Relaxed structures from a DFT study of a free-standing (011) film of 5 cation layers cut from polar orthorhombic (Pmn21) HfO2; indexed on a 3.4 × 5.1 × 3.8 Å cell, in-plane lattice relaxed, with areas as cut, bare, faces named by its polarization as cut

They can include metastable forms, forms that only their symmetry keeps from distorting, and reference structures, such as a clean host or a free molecule. Many lattices were held, and may come from another functional. Learned potentials proposed many of the starting structures, and made any amorphous part.

A film (20 Hf and 40 O atoms), relaxed in r2SCAN+rVV10 with the lattice free:
60
Lattice="6.5985 0.0508 0 3.3468 6.508 0 0 0 29.1" pbc="T T F"
O 5.345 5.116 6.986
O 8.253 4.281 7.411
O 6.842 0.93 7.527
O 3.791 3.055 7.832
Hf 3.591 5.171 7.872
Hf 1.827 2.289 8.148
O 3.17 0.714 8.234
Hf 5.082 1.604 8.442
Hf 6.666 5.173 8.441
O 6.507 3.05 8.934
O 8.617 6.131 9.155
O 4.744 5.211 9.501
O 2.095 2.632 10.113
O 4.808 1.896 10.495
O 6.923 4.965 10.74
Hf 6.75 2.817 11.045
O 0.376 0.725 11.123
Hf 8.4 6.363 11.283
Hf 5.003 5.689 11.481
O 3.08 4.788 11.68
Hf 3.329 2.769 11.76
O 3.124 0.611 12.04
O 5.254 3.673 12.28
O 8.01 2.879 12.641
O 5.283 0.353 13.293
O 4.774 5.984 13.667
O 3.563 2.559 13.903
Hf 3.368 0.388 14.202
O 6.944 4.869 14.272
Hf 5.026 3.99 14.461
Hf 8.221 3.328 14.639
O 6.303 2.45 14.828
Hf 6.532 0.422 14.898
O 3.085 4.709 15.197
O 1.874 1.283 15.433
O 4.617 0.457 15.807
O 5.237 4.438 16.459
O 7.994 3.645 16.82
O 0.178 0.148 17.06
Hf 3.321 4.497 17.34
O 3.569 2.479 17.42
Hf 1.646 1.578 17.619
Hf 4.848 0.955 17.817
O 2.926 0.033 17.976
Hf 6.497 4.5 18.055
O 6.324 2.352 18.36
O 8.439 5.422 18.605
O 4.554 4.634 18.987
O 1.906 2.056 19.599
O 4.63 1.186 19.945
O 6.741 4.267 20.166
Hf 6.582 2.144 20.659
Hf 8.166 5.714 20.658
O 0.133 0.045 20.865
Hf 4.823 4.978 20.952
Hf 3.058 2.096 21.228
O 2.859 4.212 21.268
O 6.406 6.387 21.573
O 4.995 3.037 21.689
O 1.304 2.151 22.114
